Relaxed surfaces of TiW3N4 (Pm-3m)

Miller indices refer to the conventional cell with roughly a = 4.3 Å. A slab's termination, or an adsorbate's site, needn't be the most stable one. Unless it was free, the lattice is the bulk crystal's, which may come from another functional.

A (111) slab (20 N, 5 Ti and 15 W atoms), relaxed in r2SCAN with the first 12 atoms held:
40
Lattice="6.0886 0 0 3.0443 5.2729 0 0 0 27.1682" pbc="T T F"
N 1.522 0.879 12.341
N 4.566 0.879 12.341
N 3.044 3.515 12.341
N 6.089 3.515 12.341
Ti 0 0 13.584
W 3.044 0 13.584
W 1.522 2.636 13.584
W 4.566 2.636 13.584
N 3.044 1.758 14.827
N 6.089 1.758 14.827
N 4.566 4.394 14.827
N 7.611 4.394 14.827
N 7.724 4.459 7.531
W 4.303 0.847 8.438
W 2.885 3.303 8.438
Ti 6.017 3.474 8.716
W 1.414 0.816 8.883
N 8.845 5.107 9.809
N 4.484 2.589 9.916
N 7.595 2.798 9.894
N 6.22 5.178 9.894
W 6.151 1.593 10.94
W 4.455 4.53 10.94
Ti 2.925 1.689 10.962
W 7.588 4.381 11.376
W 1.41 0.814 16.105
Ti 6.122 3.535 16.098
W 4.684 0.773 16.277
W 3.011 3.67 16.277
N 3.012 0.117 17.212
N 1.607 2.55 17.212
N 4.521 2.61 17.218
N 8.555 4.939 17.808
W 6.202 1.694 18.363
W 4.568 4.524 18.363
Ti 3.265 1.885 18.677
N 6.226 3.595 19.322
W 7.811 4.51 19.595
N 4.69 1.085 19.796
N 3.284 3.519 19.796

A (111) slab (20 N, 5 Ti and 15 W atoms), relaxed in r2SCAN with the first 16 atoms held:
40
Lattice="6.0886 0 0 3.0443 5.2729 0 0 0 25.9254" pbc="T T F"
N 1.522 0.879 11.098
N 4.566 0.879 11.098
N 3.044 3.515 11.098
N 6.089 3.515 11.098
Ti 0 0 12.341
W 3.044 0 12.341
W 1.522 2.636 12.341
W 4.566 2.636 12.341
N 3.044 1.758 13.584
N 6.089 1.758 13.584
N 4.566 4.394 13.584
N 7.611 4.394 13.584
W 1.522 0.879 14.827
W 4.566 0.879 14.827
W 3.044 3.515 14.827
Ti 6.089 3.515 14.827
N 0 0 6.542
W 1.475 0.851 7.522
W 4.614 0.851 7.522
W 3.044 3.57 7.522
Ti 6.089 3.515 7.608
N 3.044 0.029 8.718
N 1.547 2.622 8.718
N 4.541 2.622 8.718
W 6.089 1.598 9.696
W 4.428 4.474 9.696
W 7.749 4.474 9.696
Ti 3.044 1.758 10.108
N 0 0 16.023
N 4.643 2.681 16.058
N 7.534 2.681 16.058
N 6.089 5.184 16.058
Ti 3.044 1.758 17.076
W 6.089 1.799 17.467
W 4.602 4.373 17.467
W 7.575 4.373 17.467
N 1.473 0.85 18.23
N 4.616 0.85 18.23
N 3.044 3.572 18.23
N 6.089 3.515 18.444

A (310) slab (32 N, 8 Ti and 24 W atoms), relaxed in r2SCAN with the first 24 atoms held:
64
Lattice="4.3053 0 0 0 13.6144 0 0 0 24.9508" pbc="T T F"
W 0 4.084 10.774
N 2.153 4.084 10.774
Ti 0 10.892 10.774
N 2.153 10.892 10.774
N 0 2.042 11.454
W 2.153 2.042 11.454
N 0 8.849 11.454
W 2.153 8.849 11.454
W 0 0 12.135
N 2.153 0 12.135
Ti 0 6.807 12.135
N 2.153 6.807 12.135
N 0 4.765 12.816
W 2.153 4.765 12.816
N 0 11.572 12.816
W 2.153 11.572 12.816
Ti 0 2.723 13.497
N 2.153 2.723 13.497
W 0 9.53 13.497
N 2.153 9.53 13.497
N 0 0.681 14.177
W 2.153 0.681 14.177
N 0 7.488 14.177
W 2.153 7.488 14.177
N 2.153 12.199 7.15
N 0 0.645 7.42
N 2.153 5.444 7.51
N 0 7.504 7.466
W 2.153 0.476 7.552
W 2.153 7.37 7.687
Ti 0 5.554 8.265
W 0 12.371 8.316
N 0 3.516 8.583
N 0 10.302 8.64
W 2.153 3.868 8.744
W 2.153 10.81 8.672
N 2.153 8.828 9.158
Ti 0 1.626 9.263
N 2.153 1.673 9.274
W 0 8.363 9.347
W 2.153 13.228 9.996
W 2.153 6.285 10.079
N 0 6.181 10.17
N 0 13.059 10.155
W 0 5.422 14.889
N 2.153 11.872 14.887
Ti 0 12.25 14.871
N 2.153 4.727 15.009
N 0 10.175 15.595
N 0 3.328 15.903
W 0 1.198 16.071
Ti 0 8.129 16.056
W 2.153 10.194 16.129
N 2.153 8.191 16.186
W 2.153 3.117 16.412
W 2.153 6.153 16.552
W 2.153 13.159 16.694
N 0 6.358 17.005
N 2.153 1.432 17.274
W 0 11.324 17.379
N 0 13.291 17.439
Ti 0 4.517 17.567
N 2.153 4.481 17.843
N 2.153 11.333 17.766

A (100) slab (12 N, 3 Ti and 9 W atoms), relaxed in r2SCAN with the first 8 atoms held:
24
Lattice="4.3053 0 0 0 4.3053 0 0 0 25.5032" pbc="T T F"
Ti 0 0 11.675
N 2.153 0 11.675
N 0 2.153 11.675
W 2.153 2.153 11.675
N 0 0 13.828
W 2.153 0 13.828
W 0 2.153 13.828
N 2.153 2.153 13.828
N 2.153 0 6.756
N 0 2.153 6.756
W 2.153 2.153 6.899
Ti 0 0 7.064
W 2.153 0 8.846
W 0 2.153 8.846
N 0 0 9.349
N 2.153 2.153 9.71
N 2.153 0 15.991
N 0 2.153 15.991
Ti 0 0 16.136
W 2.153 2.153 16.214
W 2.153 0 18.023
W 0 2.153 18.023
N 0 0 18.401
N 2.153 2.153 18.515

A (221) slab (32 N, 8 Ti and 24 W atoms), relaxed in r2SCAN with the first 20 atoms held:
64
Lattice="6.0886 0 0 3.0443 9.1328 0 0 0 26.2207" pbc="T T F"
N 0 0 11.675
N 3.044 0 11.675
W 1.522 4.566 11.675
W 4.566 4.566 11.675
W 3.044 2.03 12.393
Ti 6.089 2.03 12.393
N 4.566 6.596 12.393
N 7.611 6.596 12.393
N 3.044 4.059 13.11
N 6.089 4.059 13.11
W 4.566 8.625 13.11
W 7.611 8.625 13.11
N 1.522 1.522 13.828
N 4.566 1.522 13.828
W 3.044 6.089 13.828
Ti 6.089 6.089 13.828
W 1.522 3.552 14.545
W 4.566 3.552 14.545
N 3.044 8.118 14.545
N 6.089 8.118 14.545
N 5.961 6.067 7.669
W 1.323 1.412 7.78
N 5.524 0.944 7.956
N 1.379 3.489 8.156
N 4.423 3.672 8.204
Ti 5.882 7.933 8.208
W 3.052 8.149 8.412
W 4.149 5.629 8.565
N 2.962 0.963 8.729
W 7.551 5.52 8.658
W 5.791 2.884 9.188
Ti 2.929 2.965 9.486
N 7.43 7.747 9.574
N 4.599 7.47 9.666
W 4.522 0.692 9.905
W 1.375 0.483 10.22
N 6.126 4.697 10.203
N 3.088 4.987 10.248
Ti 2.915 7.032 10.834
W 6.18 6.649 10.903
N 1.489 2.483 10.995
N 4.584 2.512 10.981
Ti 3.04 1.19 15.193
N 7.574 5.515 15.205
N 4.68 5.627 15.297
W 6.251 1.349 15.426
W 7.675 7.464 15.869
N 6.087 3.397 15.979
W 4.929 7.54 16.239
N 3.521 2.905 16.251
N 4.701 0.505 16.523
Ti 3.082 5.01 16.523
N 1.609 0.468 16.678
W 5.931 5.232 17.088
W 1.615 2.628 17.186
N 3.15 7.119 17.257
W 4.586 2.518 17.856
Ti 3.046 9.111 17.886
N 1.55 4.582 17.957
W 6.454 9.014 17.98
N 4.664 4.401 18.202
N 5.734 7.154 18.241
W 7.659 6.623 18.375
N 3.07 1.777 18.661
